Relaxed point defects in MgIn2GeN4 (I-42m)

Each is one defect in a periodic cell, named by the atoms that it adds and removes. Nearby atoms may have rearranged, and its site needn't be the most stable one. Unless it was free, the lattice is the bulk crystal's, which may come from another functional.

N in place of one Mg atom (Ge8In16Mg7N33, charge -3), loosely relaxed in r2SCAN:
64
Lattice="-9.6776 0 0 0 -9.6776 0 -4.8388 -4.8388 9.2911" pbc="T T T"
Ge -2.46 -7.171 0.008
N -9.759 -9.613 0.613
N -8.323 -6.117 1.005
N -3.601 -5.996 0.963
N -6.022 -3.588 0.974
N -1.295 -3.555 0.96
N -3.53 -1.315 0.973
N -6.013 -8.36 1.076
N -8.047 -1.581 1.319
N -1.679 -7.972 1.433
In -2.418 -9.698 2.287
In -7.198 -9.639 2.302
In -9.632 -7.203 2.306
In -4.734 -7.234 2.321
In -7.231 -4.802 2.282
In -2.399 -4.843 2.298
In -9.688 -2.41 2.256
In -4.836 -2.412 2.302
N -10.791 -10.804 3.589
N -5.911 -10.786 3.617
N -3.698 -8.584 3.636
N -8.532 -8.538 3.591
N -5.948 -5.966 3.569
N -10.772 -5.91 3.621
N -8.576 -3.719 3.579
N -3.703 -3.713 3.59
Ge -9.66 -9.668 4.603
Mg -2.386 -7.256 4.581
Mg -7.231 -7.239 4.65
Ge -9.667 -4.807 4.642
Ge -4.842 -4.849 4.605
Mg -7.267 -2.403 4.552
Mg -12.095 -12.1 4.659
Ge -4.815 -9.679 4.654
N -6.019 -3.72 5.548
N -8.53 -10.786 5.624
N -10.779 -8.547 5.633
N -3.697 -5.977 5.595
N -3.709 -10.792 5.685
N -5.931 -8.556 5.665
N -8.551 -5.933 5.654
N -10.77 -3.696 5.673
In -4.704 -12.312 6.931
In -9.66 -12.076 6.938
In -12.071 -9.688 6.941
In -7.206 -9.703 6.934
In -9.703 -7.202 6.926
In -4.788 -7.224 6.952
In -7.218 -4.808 6.951
In -12.286 -4.618 6.982
N -6.285 -6.3 8.052
N -8.352 -13.186 8.244
N -6.061 -11.054 8.197
N -10.897 -10.917 8.219
N -13.172 -8.37 8.24
N -8.416 -8.411 8.167
N -11.045 -6.056 8.193
N -14.076 -13.82 9.106
Ge -12.04 -12.172 9.205
Mg -14.469 -9.705 9.241
Mg -9.667 -9.649 9.209
Ge -7.282 -7.298 9.198
Mg -9.671 -14.494 9.253
Ge -12.017 -7.286 9.285

N in place of one Mg atom (Ge8In16Mg7N33, charge -2, atomic moments summing to 0.7 μB), loosely relaxed in r2SCAN:
64
Lattice="-9.6776 0 0 0 -9.6776 0 -4.8388 -4.8388 9.2911" pbc="T T T"
N -9.867 -9.041 0.664
N -6.131 -8.368 0.985
N -8.347 -6.13 0.999
N -3.519 -6.149 1.025
N -6.008 -3.628 0.991
N -1.31 -3.556 0.991
N -3.53 -1.302 0.996
N -1.37 -8.224 1.102
N -8.114 -1.571 1.223
In -7.292 -9.663 2.243
In -2.411 -9.709 2.31
In -4.844 -7.273 2.297
In -7.227 -4.817 2.29
In -2.409 -4.837 2.31
In -9.679 -2.408 2.254
In -4.845 -2.412 2.306
In -9.584 -7.185 2.382
N -10.785 -10.807 3.593
N -5.929 -10.764 3.587
N -3.694 -8.552 3.59
N -8.514 -8.542 3.623
N -5.936 -5.959 3.593
N -10.803 -5.946 3.615
N -8.564 -3.741 3.585
N -3.707 -3.718 3.594
Ge -9.659 -9.673 4.614
Ge -4.812 -9.686 4.637
Mg -12.091 -7.241 4.65
Ge -9.668 -4.829 4.645
Ge -4.821 -4.839 4.638
Mg -7.244 -2.408 4.577
Mg -7.206 -7.248 4.665
Mg -12.097 -2.449 4.669
N -8.529 -10.792 5.626
N -10.785 -8.554 5.637
N -8.548 -5.957 5.648
N -5.956 -3.706 5.628
N -3.708 -10.814 5.674
N -5.893 -8.539 5.655
N -3.692 -5.94 5.674
N -10.776 -3.727 5.665
In -9.67 -12.093 6.916
In -12.071 -9.701 6.938
In -7.226 -9.645 6.904
In -9.677 -7.242 6.94
In -7.217 -4.838 6.948
In -4.739 -12.236 7.042
In -4.78 -7.22 7.008
In -12.224 -4.688 7.093
N -6.308 -6.322 8.069
N -8.354 -13.202 8.222
N -6.113 -10.951 8.184
N -10.897 -10.939 8.225
N -13.163 -8.402 8.246
N -8.43 -8.444 8.221
N -10.986 -6.121 8.224
N -14.113 -13.601 8.886
Ge -12.109 -12.132 9.153
Ge -7.269 -12.021 9.196
Ge -7.295 -7.306 9.224
Mg -14.49 -9.681 9.257
Mg -9.633 -9.725 9.262
Ge -12.005 -7.322 9.29
Mg -9.676 -4.833 9.252
